Relaxed structures from a DFT study of gaseous ZnEt(OSiMe3); name: ethyl(trimethylsiloxo)zinc

They can include metastable forms and fragments. An ion may have rearranged or come apart. Learned potentials proposed many of the starting structures.

The neutral form of ZnEt(OSiMe3) (5 C, 14 H, 1 O, 1 Si and 1 Zn atoms, singlet), relaxed in ωB97X-D3(BJ):
22
pbc="F F F"
Zn 0.205 -1.525 -0.864
C 0.817 -0.834 -3.637
C 0.81 -2.002 -2.638
H 1.471 -0.011 -3.304
H 1.177 -1.15 -4.631
H -0.19 -0.407 -3.779
H 1.823 -2.432 -2.549
H 0.17 -2.819 -3.012
C 0.094 1.696 0.319
Si -0.429 0.342 1.516
C -2.178 0.671 2.088
C 0.722 0.354 2.991
O -0.356 -1.109 0.766
H 1.13 1.542 -0.031
H -0.565 1.722 -0.566
H 0.052 2.691 0.79
H -2.252 1.636 2.615
H -2.877 0.694 1.236
H -2.516 -0.119 2.778
H 0.449 -0.441 3.703
H 0.679 1.317 3.525
H 1.766 0.184 2.681

The cation of ZnEt(OSiMe3) (5 C, 14 H, 1 O, 1 Si and 1 Zn atoms, charge +1, doublet), relaxed in ωB97X-D3(BJ):
22
pbc="F F F"
Zn 0.433 -1.166 -1.243
C 0.738 -1.576 -4.121
C 0.75 -2.301 -2.768
H 1.516 -0.798 -4.183
H 0.926 -2.287 -4.942
H -0.231 -1.094 -4.326
H 1.718 -2.802 -2.598
H -0.014 -3.096 -2.741
C 0.041 2.649 1.189
Si -0.003 0.829 1.463
C -2.181 0.587 1.832
C 0.634 0.185 3.066
O 0.118 -0.099 0.203
H 1.092 2.933 1.002
H -0.552 2.95 0.313
H -0.304 3.202 2.076
H -2.248 1.241 2.71
H -2.581 0.966 0.886
H -2.23 -0.494 2.002
H 0.369 -0.871 3.223
H 0.276 0.785 3.916
H 1.736 0.258 3.041

The anion of ZnEt(OSiMe3) (5 C, 14 H, 1 O, 1 Si and 1 Zn atoms, charge -1, doublet), relaxed in ωB97X-D3(BJ):
22
pbc="F F F"
Zn 1.081 -2.084 -0.542
C 0.197 -0.701 -3.032
C 0.925 -1.973 -2.578
H 0.763 0.207 -2.755
H 0.027 -0.648 -4.129
H -0.788 -0.609 -2.543
H 1.926 -2.04 -3.044
H 0.371 -2.873 -2.912
C 0.548 1.645 0.294
Si -0.296 0.247 1.249
C -2.073 0.812 1.569
C 0.552 0.17 2.937
O -0.269 -1.144 0.468
H 1.606 1.396 0.101
H 0.059 1.795 -0.683
H 0.516 2.6 0.848
H -2.106 1.773 2.112
H -2.615 0.935 0.616
H -2.613 0.059 2.168
H 0.073 -0.593 3.573
H 0.506 1.139 3.465
H 1.611 -0.113 2.82
